Relaxed structures from a DFT study of interstitial H in amorphous In-Ga-Zn oxide (In:Ga:Zn = 4:2:3)

They can include metastable forms and reference structures, such as a clean host or a free molecule. Learned potentials proposed many of the starting structures, and made any amorphous part.

A periodic cell (Ga16In32O96Zn24), relaxed in r2SCAN:
168
Lattice="12.9333 0 0 0 12.9333 0 0 0 12.9333" pbc="T T T"
O 4.737 5.602 0.028
O 10.42 9.659 0
In 5.261 7.778 0.087
Zn 3.568 1.942 0.211
Zn 2.94 4.787 0.263
Zn 9.906 1.425 0.366
O 1.979 0.755 0.544
Ga 11.395 8.17 0.483
O 0.241 8.667 0.643
Zn 8.433 9.485 0.62
O 5.177 0.908 0.696
Ga 6.904 1.527 0.813
O 1.4 5.783 0.796
In 11.6 11.448 0.907
O 9.822 12.493 0.91
O 6.961 3.273 1.224
O 8.817 5.685 1.314
Zn 1.872 7.575 1.386
O 6.793 8.475 1.426
In 3.537 10.265 1.433
O 0.139 2.576 1.543
Zn 5.459 4.428 1.494
O 3.708 3.484 1.556
O 3.733 8.143 1.624
O 9.795 2.682 1.838
O 11.725 4.958 1.874
O 10.572 7.723 2.068
Ga 11.511 3.121 2.246
O 7.298 0.469 2.304
Zn 1.028 0.903 2.258
O 8.43 10.413 2.285
Ga 8.71 12.252 2.347
Ga 10.311 5.971 2.417
Zn 7.515 6.911 2.356
O 12.525 12.641 2.366
Zn 5.353 12.83 2.355
Zn 0.556 5.408 2.532
O 5.222 10.904 2.493
O 11.401 10.238 2.681
In 8.212 3.87 2.77
Zn 0.226 9.143 2.803
O 6.561 5.356 2.908
O 1.988 10.162 2.864
Ga 6.795 9.698 3.043
O 0.94 7.263 3.154
In 3.143 3.43 3.559
In 9.907 9.039 3.631
Zn 4.044 7.941 3.667
O 1.942 1.69 3.778
O 7.996 8.187 3.787
O 9.665 12.628 3.878
O 11.585 2.617 4.005
O 1.312 4.41 4.008
O 9.582 5.242 3.955
O 3.746 5.952 3.961
O 5.105 3.294 4.141
O 4.872 0.305 4.241
In 11.98 11.778 4.171
O 5.517 9.032 4.342
Zn 6.205 1.737 4.519
O 8.069 2.604 4.494
O 7.265 11.14 4.487
In 9.999 1.578 4.734
Zn 0.418 2.745 4.675
In 5.507 5.186 4.755
O 12.767 9.765 4.759
In 1.886 6.362 4.935
O 10.924 7.519 4.869
In 1.854 10.187 5.004
In 5.329 11.217 5.01
O 0.931 12.275 5.182
In 2.828 0.477 5.274
O 2.891 8.306 5.265
Zn 6.9 8.067 5.445
Ga 10.309 5.919 5.564
O 9.752 9.864 5.568
O 3.411 11.391 5.654
In 8.913 11.701 5.689
Ga 12.141 8.478 5.89
O 11.131 12.7 5.912
O 6.669 6.245 5.963
O 3.318 2.304 6.142
O 11.623 4.891 6.33
O 0.551 7.302 6.26
O 6.322 1.89 6.511
O 0.146 2.046 6.513
Zn 7.959 2.994 6.61
O 9.749 2.225 6.694
O 2.058 4.964 6.695
In 0.029 12.859 7.035
Zn 1.71 3.033 7.145
O 9.396 6.6 7.106
O 7.227 8.967 7.124
Zn 2.72 8.325 7.229
Ga 4.756 2.614 7.269
O 4.839 4.487 7.345
In 9.426 8.76 7.338
O 1.553 9.989 7.282
O 5.5 11.487 7.287
O 8.307 12.602 7.409
In 11.503 3.119 7.514
O 11.537 9.094 7.495
O 2.17 0.175 7.603
Zn 6.458 0.228 7.635
In 0.223 5.827 7.647
Zn 6.547 5.607 7.754
In 3.205 11.266 7.842
Ga 5.895 9.809 8.035
Zn 9.534 0.887 8.21
O 7.655 4.081 8.162
Ga 3.302 5.136 8.157
O 4.09 9.356 8.237
O 2.37 6.853 8.415
O 4.947 1.27 8.64
O 0.234 3.97 8.64
Ga 10.003 5.882 8.736
O 2.775 3.13 8.807
In 0.105 9.753 8.802
O 12.564 11.796 8.794
O 10.223 4.072 8.922
O 11.686 6.609 8.884
O 11.185 1.496 9.084
O 6.084 6.578 9.304
O 8.985 9.166 9.293
In 2.799 1.099 9.393
O 8.142 1.55 9.622
Ga 7.953 3.434 9.858
O 6.075 9.665 9.877
O 3.102 11.648 9.963
O 3.412 5.318 10.082
In 7.457 7.942 10.116
O 9.056 6.508 10.186
O 1.671 8.979 10.238
In 1.496 4.163 10.326
Ga 2.436 7.131 10.294
In 11.963 12.908 10.465
In 5.687 1.426 10.63
In 10.912 3.085 10.625
Zn 12.102 7.251 10.588
O 11.958 9.222 10.591
O 9.903 12.13 10.601
O 1.002 0.941 10.681
O 6.231 3.467 10.685
In 3.71 9.749 10.693
In 10.011 10.043 10.842
O 6.695 12.442 10.824
Ga 8.427 0.218 10.933
In 5.376 5.447 10.919
O 0.91 6.249 10.895
O 3.776 1.053 11.276
O 9.059 3.847 11.341
O 3.895 7.747 11.302
Ga 6.467 10.704 11.376
O 12.573 3.896 11.559
O 8.03 9.829 11.75
In 2.112 12.4 11.835
O 6.971 6.838 11.932
Zn 0.656 9.699 11.89
O 11.373 1.471 11.985
O 2.285 3.332 12.073
In 8.922 5.778 12.147
O 12.798 11.61 12.078
O 11.157 6.679 12.313
O 8.138 1.25 12.414
O 5.121 10.007 12.419
In 0.525 2.152 12.501
Zn 12.785 5.513 12.609
O 2.479 10.491 12.568

A periodic cell (Ga16HIn32O96Zn24, charge +1), relaxed in r2SCAN:
169
Lattice="12.9333 0 0 0 12.9333 0 0 0 12.9333" pbc="T T T"
In 5.165 7.74 0.008
O 10.511 9.847 0.035
Zn 3.562 1.95 0.179
Zn 2.882 4.8 0.254
Ga 11.31 8.243 0.5
O 1.986 0.75 0.559
Zn 9.895 1.218 0.563
O 5.182 0.913 0.658
O 1.316 5.825 0.659
O 0.176 8.677 0.667
Zn 8.785 10.626 0.734
Ga 6.897 1.538 0.835
In 11.64 11.508 1.032
O 6.992 3.314 1.089
O 8.842 5.645 1.329
O 9.677 12.342 1.296
Zn 5.447 4.419 1.417
Zn 1.808 7.58 1.368
O 6.572 8.299 1.399
In 3.439 10.247 1.429
O 3.699 3.494 1.526
O 0.173 2.603 1.597
O 3.666 8.141 1.618
O 11.71 4.989 1.787
O 9.818 2.557 2.041
O 10.558 7.766 2.103
Zn 1.063 0.895 2.267
Ga 11.54 3.178 2.257
Zn 7.512 6.868 2.267
O 5.223 10.889 2.32
Zn 5.252 12.833 2.293
Zn 0.591 5.355 2.446
Ga 10.332 6.01 2.427
O 7.197 0.677 2.486
O 8.197 10.495 2.542
O 12.532 12.687 2.459
In 8.177 3.915 2.696
O 6.529 5.322 2.839
Ga 6.591 9.526 2.761
O 11.345 10.252 2.784
Zn 0.172 9.088 2.85
O 1.933 10.159 2.87
Ga 8.427 12.326 2.983
O 0.925 7.209 3.136
In 3.188 3.364 3.544
Zn 4.076 7.967 3.68
O 7.944 8.105 3.717
In 9.803 9.057 3.677
O 1.966 1.657 3.78
O 1.372 4.393 3.943
O 9.616 5.231 3.94
O 3.809 5.992 3.95
O 11.644 2.841 4.06
O 5.137 3.213 4.14
O 9.864 12.803 4.061
O 4.798 0.253 4.162
In 12.014 11.749 4.247
Zn 6.284 1.612 4.431
O 5.602 9.202 4.358
In 9.92 1.886 4.518
O 8.022 2.783 4.503
Zn 0.486 2.699 4.665
In 5.544 5.124 4.699
O 7.43 12.02 4.718
O 12.823 9.707 4.786
In 1.93 6.325 4.891
O 10.855 7.546 4.909
In 1.912 10.172 5.011
In 5.516 11.304 5.04
In 2.874 0.4 5.238
O 1.008 12.224 5.183
O 2.937 8.285 5.28
Zn 6.963 8.07 5.423
Ga 10.262 5.918 5.557
O 9.484 9.868 5.605
O 3.529 11.319 5.665
O 6.634 6.252 5.913
Ga 12.165 8.423 5.883
In 9.188 11.877 5.957
O 3.333 2.237 6.108
O 0.529 7.191 6.195
O 11.291 12.253 6.16
O 6.376 1.755 6.463
O 0.151 1.945 6.495
O 11.462 4.87 6.486
O 9.768 2.022 6.636
Zn 7.989 2.894 6.626
O 2.055 4.881 6.659
Zn 1.726 2.938 7.108
O 9.399 6.579 7.138
In 0.142 12.745 7.098
Ga 4.808 2.516 7.18
Zn 2.809 8.323 7.243
O 7.244 8.798 7.227
O 4.846 4.389 7.315
O 1.604 9.946 7.308
O 5.588 11.409 7.301
In 9.428 8.742 7.364
In 11.502 2.972 7.516
O 11.549 8.979 7.513
O 2.233 0.122 7.585
In 0.221 5.744 7.588
Zn 6.549 0.159 7.69
Zn 6.531 5.529 7.664
O 8.378 12.448 7.745
In 3.28 11.228 7.832
O 7.686 4.053 8.118
Ga 3.299 5.037 8.113
Ga 5.961 9.764 8.097
O 2.394 6.809 8.339
Zn 9.562 0.845 8.379
O 4.146 9.345 8.396
O 4.953 1.218 8.591
O 0.225 3.905 8.595
Ga 10.092 5.673 8.612
O 2.758 3.052 8.787
In 0.11 9.705 8.817
O 10.185 3.894 8.936
O 12.681 11.758 8.91
O 11.774 6.439 9.058
O 11.232 1.47 9.16
O 6.063 6.471 9.237
In 2.812 1.025 9.381
O 9.239 8.919 9.464
O 8.128 1.574 9.689
Ga 7.96 3.442 9.836
O 6.417 9.604 9.871
O 3.358 5.259 10.041
In 7.497 7.76 9.973
O 3.054 11.644 9.961
H 0.092 6.287 10.13
O 9.198 6.394 10.131
Ga 2.432 7.079 10.195
O 1.593 8.894 10.247
In 1.486 3.986 10.285
Zn 10.924 7.592 10.356
In 12.008 12.908 10.524
In 5.648 1.453 10.577
O 6.219 3.467 10.642
O 11.848 9.305 10.588
O 9.91 12.281 10.564
O 0.998 0.989 10.708
In 10.855 3.003 10.72
O 0.865 6.129 10.746
In 3.578 9.735 10.717
O 6.591 12.482 10.732
In 5.33 5.394 10.869
In 9.962 10.254 10.887
Ga 8.333 0.194 10.963
O 3.839 7.701 11.238
O 3.756 1.056 11.265
Ga 6.433 10.728 11.345
O 9.014 3.822 11.37
O 12.53 3.887 11.559
O 6.993 6.792 11.84
In 2.077 12.402 11.848
Zn 0.541 9.67 11.893
O 8.117 10.457 11.94
O 11.35 1.426 12.141
O 2.26 3.32 12.087
In 8.871 5.74 12.166
O 12.799 11.639 12.15
O 11 6.792 12.282
O 5.069 9.96 12.288
O 8.18 1.086 12.543
Zn 12.639 5.606 12.497
O 2.414 10.465 12.549
In 0.498 2.167 12.554
O 4.696 5.585 12.896

A periodic cell (Ga16HIn32O96Zn24, charge +1), relaxed in HSE06:
169
Lattice="12.9333 0 0 0 12.9333 0 0 0 12.9333" pbc="T T T"
O 10.511 9.845 0.031
Zn 3.551 1.94 0.181
Zn 2.885 4.797 0.237
Ga 11.304 8.245 0.51
O 1.974 0.754 0.553
Zn 9.896 1.219 0.557
O 5.183 0.927 0.663
O 1.314 5.815 0.658
O 0.168 8.684 0.673
Zn 8.798 10.657 0.724
Ga 6.9 1.527 0.839
In 11.64 11.491 1.048
O 6.997 3.298 1.106
O 8.846 5.646 1.319
O 9.706 12.347 1.304
Zn 5.46 4.42 1.388
Zn 1.795 7.572 1.357
O 6.531 8.283 1.408
In 3.4 10.242 1.447
O 3.704 3.506 1.519
O 0.134 2.565 1.578
O 3.648 8.152 1.593
O 11.711 4.98 1.819
O 9.811 2.572 2.026
O 10.555 7.758 2.107
Zn 1.049 0.891 2.264
Ga 11.529 3.173 2.263
Zn 7.512 6.875 2.263
O 5.196 10.885 2.257
Zn 5.264 12.82 2.293
Ga 10.328 6.005 2.423
O 7.194 0.657 2.481
Zn 0.587 5.369 2.454
O 8.169 10.504 2.515
O 12.569 12.622 2.473
In 8.184 3.912 2.691
Ga 6.566 9.548 2.729
O 6.54 5.312 2.828
O 11.336 10.237 2.807
Zn 0.18 9.084 2.874
O 1.942 10.15 2.906
Ga 8.414 12.316 3.001
O 0.938 7.208 3.142
In 3.17 3.356 3.514
Zn 4.056 7.996 3.677
O 7.949 8.113 3.709
In 9.805 9.04 3.689
O 1.97 1.655 3.78
O 1.385 4.393 3.943
O 9.615 5.238 3.941
O 3.803 6.029 3.947
O 11.636 2.799 4.053
O 9.844 12.811 4.069
O 4.804 0.242 4.171
O 5.092 3.237 4.166
O 5.597 9.234 4.332
In 12.03 11.73 4.257
Zn 6.251 1.642 4.449
In 9.908 1.881 4.532
O 8.02 2.78 4.491
Zn 0.479 2.701 4.668
In 5.53 5.149 4.658
O 7.435 11.978 4.724
O 12.838 9.709 4.806
In 1.938 6.332 4.896
O 10.869 7.546 4.913
In 1.918 10.18 5.04
In 5.52 11.309 5.067
In 2.877 0.398 5.24
O 1.02 12.225 5.2
O 2.931 8.297 5.293
Zn 6.952 8.074 5.405
Ga 10.282 5.917 5.554
O 9.516 9.86 5.615
O 3.533 11.33 5.686
O 6.566 6.264 5.915
Ga 12.173 8.421 5.892
In 9.201 11.859 5.949
O 3.33 2.2 6.145
O 11.302 12.261 6.141
O 0.527 7.176 6.19
O 6.37 1.767 6.476
O 0.156 1.952 6.505
O 11.482 4.86 6.462
O 9.779 2.047 6.635
Zn 7.99 2.89 6.641
O 2.061 4.887 6.669
Zn 1.735 2.94 7.127
O 9.423 6.577 7.137
In 0.142 12.755 7.095
Ga 4.799 2.505 7.206
O 7.258 8.818 7.194
Zn 2.831 8.338 7.258
O 1.612 9.949 7.329
O 5.6 11.408 7.299
O 4.837 4.366 7.37
In 9.436 8.734 7.367
In 11.514 2.98 7.519
O 11.558 8.977 7.518
O 2.219 0.107 7.618
In 0.214 5.736 7.574
Zn 6.558 0.156 7.686
Zn 6.514 5.511 7.662
O 8.396 12.468 7.713
In 3.276 11.232 7.85
O 7.699 4.057 8.135
Ga 3.294 5.045 8.122
Ga 5.979 9.764 8.089
O 2.423 6.817 8.341
Zn 9.573 0.858 8.374
O 4.165 9.369 8.407
O 4.952 1.207 8.605
O 0.238 3.918 8.59
Ga 10.099 5.679 8.621
O 2.743 3.033 8.817
In 0.103 9.726 8.817
O 10.22 3.906 8.929
O 12.663 11.77 8.898
O 11.785 6.442 9.047
O 11.244 1.479 9.16
O 6.092 6.456 9.255
In 2.795 1.017 9.394
O 9.252 8.91 9.463
O 8.154 1.576 9.694
Ga 7.939 3.43 9.849
O 6.49 9.603 9.838
O 3.357 5.258 10.044
In 7.514 7.749 9.986
O 3.038 11.637 9.974
H 0.097 6.279 10.109
O 9.216 6.4 10.139
Ga 2.426 7.085 10.189
O 1.577 8.902 10.249
In 1.483 3.988 10.282
Zn 10.943 7.596 10.353
In 12.002 12.909 10.523
In 5.624 1.436 10.582
O 11.839 9.323 10.579
O 9.912 12.276 10.556
O 0.988 0.973 10.72
In 10.852 3.003 10.707
O 6.207 3.443 10.654
O 0.865 6.126 10.726
In 3.547 9.741 10.734
O 6.593 12.491 10.724
In 5.33 5.379 10.856
In 9.958 10.256 10.88
Ga 8.337 0.192 10.962
O 3.812 7.711 11.243
O 3.744 1.046 11.263
O 9.018 3.839 11.348
Ga 6.449 10.723 11.308
O 12.525 3.881 11.544
O 7.013 6.795 11.841
Zn 0.52 9.68 11.894
O 8.128 10.5 11.928
In 2.061 12.405 11.856
O 11.343 1.435 12.119
O 2.24 3.318 12.08
In 8.877 5.742 12.161
O 5.088 9.937 12.222
O 12.787 11.644 12.16
O 11.009 6.797 12.289
O 8.177 1.071 12.546
In 0.488 2.167 12.543
Zn 12.648 5.603 12.477
O 2.421 10.487 12.564
O 4.705 5.589 12.87
In 5.153 7.75 12.923

A periodic cell (Ga16HIn32O96Zn24, charge +1), relaxed in r2SCAN:
169
Lattice="12.9333 0 0 0 12.9333 0 0 0 12.9333" pbc="T T T"
In 5.158 7.742 0.014
Zn 3.559 1.932 0.2
Zn 2.902 4.781 0.323
Ga 11.351 8.216 0.485
O 1.998 0.722 0.565
O 5.214 0.898 0.595
Zn 9.897 1.18 0.573
O 0.212 8.672 0.656
Zn 8.805 10.564 0.674
Ga 6.929 1.525 0.803
O 1.348 5.778 0.777
In 11.643 11.489 0.998
O 7.011 3.296 1.082
O 8.857 5.647 1.287
O 9.665 12.294 1.256
Zn 5.476 4.408 1.393
Zn 1.813 7.575 1.374
O 6.558 8.284 1.414
In 3.468 10.253 1.403
O 3.743 3.456 1.549
O 0.17 2.581 1.568
O 3.664 8.144 1.626
O 11.72 4.961 1.8
O 9.821 2.53 2.039
O 10.572 7.751 2.078
Zn 7.534 6.866 2.241
Zn 1.066 0.897 2.27
Ga 11.548 3.142 2.252
Zn 5.275 12.836 2.257
Ga 10.335 6 2.405
O 5.231 10.897 2.352
O 12.519 12.695 2.426
O 7.213 0.655 2.45
Zn 0.559 5.384 2.529
O 8.213 10.456 2.496
In 8.197 3.913 2.675
O 6.552 5.316 2.817
Zn 0.19 9.128 2.831
Ga 6.601 9.518 2.758
O 11.352 10.249 2.754
O 1.957 10.183 2.859
Ga 8.425 12.283 2.939
O 0.917 7.245 3.156
In 3.188 3.395 3.547
In 9.814 9.043 3.648
Zn 4.079 7.98 3.662
O 7.96 8.08 3.714
O 1.949 1.697 3.791
O 9.637 5.221 3.926
O 3.803 5.986 3.942
O 11.641 2.774 4.049
O 1.373 4.413 3.993
O 9.851 12.775 4.022
O 4.808 0.274 4.128
O 5.129 3.23 4.172
In 12.009 11.777 4.222
O 5.607 9.187 4.345
Zn 6.274 1.627 4.418
In 9.891 1.852 4.485
O 8.006 2.78 4.483
Zn 0.467 2.743 4.692
In 5.564 5.146 4.665
O 7.431 11.976 4.68
O 12.821 9.767 4.765
In 1.939 6.369 4.888
O 10.895 7.545 4.878
In 1.916 10.187 5.001
In 5.508 11.297 5.004
In 2.885 0.409 5.199
O 1.003 12.271 5.172
O 2.959 8.302 5.272
Zn 6.957 8.048 5.408
Ga 10.313 5.918 5.542
O 9.527 9.859 5.578
O 3.527 11.347 5.644
O 6.621 6.234 5.934
Ga 12.149 8.488 5.86
In 9.183 11.852 5.93
O 3.386 2.223 6.11
O 11.278 12.35 6.124
O 0.577 7.314 6.179
O 11.6 4.871 6.367
O 6.391 1.757 6.463
O 0.152 2.038 6.567
O 9.745 2.064 6.605
Zn 7.975 2.931 6.61
O 1.987 4.887 6.71
Zn 1.814 2.922 7.009
O 9.389 6.568 7.08
In 0.134 12.785 7.085
Ga 4.852 2.528 7.189
Zn 2.768 8.324 7.246
O 7.205 8.834 7.169
In 9.412 8.735 7.348
O 1.596 9.989 7.275
O 5.573 11.439 7.286
O 4.803 4.381 7.388
In 11.434 3.033 7.456
O 11.537 9.049 7.484
O 2.217 0.167 7.588
In 0.236 5.878 7.561
Zn 6.544 0.158 7.674
Zn 6.502 5.526 7.694
O 8.38 12.476 7.703
In 3.27 11.265 7.821
O 7.684 4.047 8.142
Ga 5.929 9.773 8.061
Ga 3.255 5.045 8.165
Zn 9.564 0.863 8.33
O 4.112 9.353 8.311
O 2.336 6.812 8.381
O 4.929 1.265 8.619
Ga 9.979 5.807 8.684
O 2.53 3.123 8.818
O 0.041 4.114 8.83
In 0.119 9.738 8.786
O 10.282 4.01 8.95
O 11.687 6.504 8.895
O 12.663 11.778 8.88
O 11.212 1.492 9.144
O 5.998 6.491 9.235
H 12.245 4.57 9.294
O 8.994 9.069 9.34
In 2.766 1.094 9.383
O 8.191 1.572 9.698
Ga 7.902 3.432 9.868
O 6.195 9.611 9.89
O 3.1 11.652 9.945
In 7.41 7.815 9.99
O 3.369 5.271 10.073
O 8.995 6.397 10.108
O 1.635 8.948 10.216
Ga 2.379 7.111 10.265
In 1.512 4.154 10.434
In 11.973 12.872 10.516
In 5.634 1.395 10.624
Zn 12.07 7.259 10.573
O 11.94 9.218 10.573
O 9.925 12.143 10.605
O 0.974 0.951 10.709
In 10.779 2.95 10.739
O 6.181 3.431 10.665
In 3.664 9.738 10.666
In 9.994 10.05 10.826
O 6.639 12.455 10.757
Ga 8.393 0.158 10.938
In 5.338 5.404 10.889
O 0.869 6.221 10.9
O 3.853 7.718 11.241
O 3.719 1.067 11.26
O 8.988 3.842 11.363
Ga 6.452 10.702 11.377
O 12.494 3.85 11.566
In 2.103 12.393 11.826
O 6.937 6.806 11.859
Zn 0.605 9.702 11.893
O 8.114 10.235 11.908
O 11.326 1.385 12.131
In 8.894 5.802 12.115
O 12.813 11.632 12.139
O 2.25 3.305 12.154
O 11.095 6.729 12.297
O 5.071 9.988 12.35
O 8.21 1.078 12.509
In 0.489 2.114 12.529
O 2.439 10.466 12.53
Zn 12.689 5.486 12.629
O 4.686 5.574 12.915
O 10.546 9.804 12.927

A periodic cell (Ga16HIn32O96Zn24, charge +1), relaxed in HSE06:
169
Lattice="12.9333 0 0 0 12.9333 0 0 0 12.9333" pbc="T T T"
Zn 3.548 1.927 0.203
Zn 2.908 4.782 0.307
Ga 11.346 8.216 0.492
O 1.986 0.729 0.561
O 5.216 0.915 0.594
Zn 9.899 1.18 0.563
O 0.204 8.681 0.667
Zn 8.819 10.593 0.667
Ga 6.933 1.518 0.802
O 1.348 5.766 0.778
In 11.645 11.47 1.019
O 7.017 3.283 1.096
O 8.857 5.65 1.276
O 9.696 12.299 1.269
Zn 5.488 4.41 1.367
Zn 1.802 7.565 1.365
O 6.52 8.271 1.419
In 3.426 10.246 1.418
O 3.747 3.469 1.545
O 0.128 2.544 1.552
O 3.65 8.155 1.598
O 11.72 4.957 1.825
O 9.813 2.544 2.028
O 10.567 7.745 2.079
Zn 7.53 6.872 2.241
Zn 1.051 0.894 2.266
Ga 11.534 3.145 2.256
O 5.207 10.893 2.272
Zn 5.295 12.823 2.253
O 7.215 0.632 2.433
Ga 10.328 5.996 2.398
O 12.558 12.629 2.446
Zn 0.558 5.394 2.535
O 8.189 10.465 2.475
In 8.2 3.911 2.674
Ga 6.572 9.546 2.72
O 6.56 5.305 2.811
O 11.343 10.234 2.78
Zn 0.2 9.124 2.854
O 1.97 10.173 2.898
Ga 8.42 12.275 2.952
O 0.931 7.243 3.159
In 3.171 3.385 3.521
Zn 4.062 8.014 3.66
O 7.964 8.084 3.709
In 9.811 9.029 3.657
O 1.952 1.694 3.791
O 9.634 5.228 3.924
O 3.802 6.031 3.938
O 11.631 2.75 4.042
O 1.39 4.415 3.993
O 9.836 12.786 4.033
O 4.815 0.259 4.132
O 5.082 3.253 4.203
In 12.025 11.756 4.237
O 5.603 9.229 4.318
Zn 6.239 1.656 4.442
In 9.881 1.852 4.491
O 8.003 2.773 4.471
In 5.546 5.17 4.63
Zn 0.457 2.748 4.689
O 7.435 11.946 4.683
O 12.841 9.766 4.783
In 1.95 6.381 4.887
O 10.903 7.547 4.881
In 1.926 10.194 5.034
In 5.518 11.306 5.043
In 2.888 0.404 5.194
O 1.017 12.27 5.196
O 2.958 8.315 5.292
Zn 6.948 8.056 5.391
Ga 10.322 5.921 5.539
O 9.549 9.855 5.583
O 3.534 11.36 5.669
O 6.555 6.248 5.932
Ga 12.158 8.483 5.863
In 9.194 11.839 5.92
O 3.383 2.177 6.147
O 11.29 12.344 6.112
O 0.573 7.292 6.164
O 11.602 4.868 6.358
O 6.385 1.764 6.48
O 0.154 2.046 6.569
O 9.758 2.082 6.599
Zn 7.978 2.919 6.625
O 1.993 4.886 6.721
Zn 1.821 2.919 7.029
O 9.405 6.572 7.08
O 7.218 8.858 7.139
In 0.133 12.794 7.087
Ga 4.842 2.512 7.215
Zn 2.789 8.337 7.27
In 9.422 8.735 7.347
O 1.604 9.988 7.3
O 5.585 11.438 7.289
O 4.792 4.356 7.428
In 11.441 3.038 7.452
In 0.237 5.87 7.546
O 11.547 9.046 7.482
O 2.197 0.152 7.632
Zn 6.557 0.155 7.681
Zn 6.488 5.502 7.684
O 8.4 12.491 7.672
In 3.264 11.271 7.844
Ga 5.945 9.772 8.057
O 7.692 4.041 8.157
Ga 3.25 5.045 8.174
Zn 9.581 0.868 8.326
O 4.128 9.38 8.335
O 2.348 6.813 8.383
O 4.925 1.254 8.639
Ga 9.998 5.814 8.684
O 2.516 3.113 8.844
O 0.051 4.128 8.824
In 0.106 9.756 8.787
O 10.32 4.024 8.941
O 11.706 6.509 8.881
O 12.645 11.787 8.875
O 11.228 1.501 9.14
O 6.032 6.467 9.247
H 12.245 4.572 9.275
O 9.029 9.039 9.34
In 2.745 1.094 9.399
O 8.219 1.569 9.698
Ga 7.886 3.412 9.877
O 6.283 9.597 9.856
In 7.437 7.793 9.987
O 3.082 11.645 9.963
O 3.37 5.269 10.074
O 9.031 6.4 10.121
O 1.614 8.951 10.223
Ga 2.371 7.114 10.26
In 1.506 4.163 10.433
In 11.968 12.875 10.518
In 5.606 1.379 10.634
Zn 12.062 7.269 10.564
O 11.929 9.231 10.565
O 9.926 12.144 10.588
O 0.964 0.939 10.725
In 10.783 2.954 10.722
O 6.173 3.405 10.679
In 3.623 9.744 10.688
O 6.635 12.466 10.744
In 9.99 10.059 10.821
Ga 8.392 0.155 10.934
In 5.34 5.391 10.876
O 0.871 6.22 10.898
O 3.832 7.728 11.238
O 3.701 1.061 11.26
O 8.995 3.847 11.341
Ga 6.463 10.695 11.333
O 12.493 3.845 11.554
In 2.088 12.4 11.836
O 6.951 6.804 11.851
Zn 0.582 9.714 11.898
O 8.127 10.295 11.897
O 11.319 1.396 12.108
O 2.232 3.309 12.148
In 8.889 5.791 12.11
O 12.797 11.637 12.153
O 11.109 6.734 12.302
O 5.082 9.967 12.28
O 8.208 1.061 12.509
In 0.479 2.121 12.52
O 2.437 10.489 12.547
Zn 12.7 5.489 12.61
O 4.696 5.578 12.889
In 5.152 7.753 12.922
O 10.547 9.802 12.925
